Relaxed point defects in SnSrTe2 (Pm)

Each is one defect in a periodic cell, named by the atoms that it adds and removes. Nearby atoms may have rearranged, and its site needn't be the most stable one. Unless it was free, the lattice is the bulk crystal's, which may come from another functional.

One Sr vacancy (Sn16Sr15Te32), relaxed in r2SCAN:
63
Lattice="-0.177 0 13.3126 9.3814 -9.2374 6.6304 18.7627 0 13.2608" pbc="T T T"
Sr 2.337 -2.216 3.328
Te 4.697 -4.612 3.455
Sn 4.883 -4.585 6.417
Te 6.861 -2.28 6.65
Te 9.354 -9.217 10.043
Te 14.114 -9.223 10.016
Sr 7.018 -6.929 9.983
Te 9.355 -4.641 10.04
Te 14.115 -4.631 10.022
Sr 11.72 -2.402 9.957
Sr 2.244 -2.284 9.992
Sr 6.996 -2.33 9.997
Te 4.615 -4.62 10.113
Te 4.638 -0.001 10.131
Te 9.376 -0.012 10.085
Te 14.078 -0.006 10.085
Sn 9.599 -9.155 12.926
Sn 14.236 -9.184 12.897
Sn 9.612 -4.72 12.918
Sn 14.243 -4.657 12.905
Sn 9.518 -0.023 13.045
Sn 14.267 -0.028 13.047
Sn 4.806 -4.6 13.077
Te 16.294 -6.928 13.241
Te 11.606 -6.94 13.272
Te 11.522 -2.363 13.272
Te 6.793 -2.313 13.305
Te 16.253 -2.323 13.279
Sr 16.365 -6.928 16.594
Sr 21.094 -6.928 16.606
Sr 11.625 -2.334 16.622
Sr 16.378 -2.289 16.627
Sr 6.891 -6.927 16.651
Sr 11.625 -6.928 16.65
Te 18.757 -4.608 16.715
Sr 6.881 -2.302 16.656
Te 9.281 -0.002 16.741
Te 13.996 0.001 16.744
Te 9.265 -9.23 16.8
Te 9.266 -4.625 16.8
Te 14.02 -4.618 16.761
Sn 14.159 -9.207 19.732
Sn 14.157 -4.651 19.731
Sn 18.902 -4.599 19.675
Sn 9.426 -0.007 19.704
Sn 14.186 -0.022 19.708
Sn 9.538 -9.165 19.779
Sn 9.542 -4.695 19.778
Te 16.209 -6.929 19.902
Te 20.874 -6.928 19.913
Te 25.611 -6.924 19.902
Te 11.466 -2.317 19.929
Te 16.172 -2.308 19.935
Te 20.907 -2.261 19.903
Te 11.539 -6.928 19.987
Sr 16.238 -6.927 23.245
Sr 21.006 -6.928 23.262
Sr 16.263 -2.316 23.286
Te 18.663 -4.616 23.372
Sn 18.808 -4.612 26.334
Te 20.798 -6.927 26.568
Te 25.564 -6.927 26.562
Te 20.845 -2.302 26.56
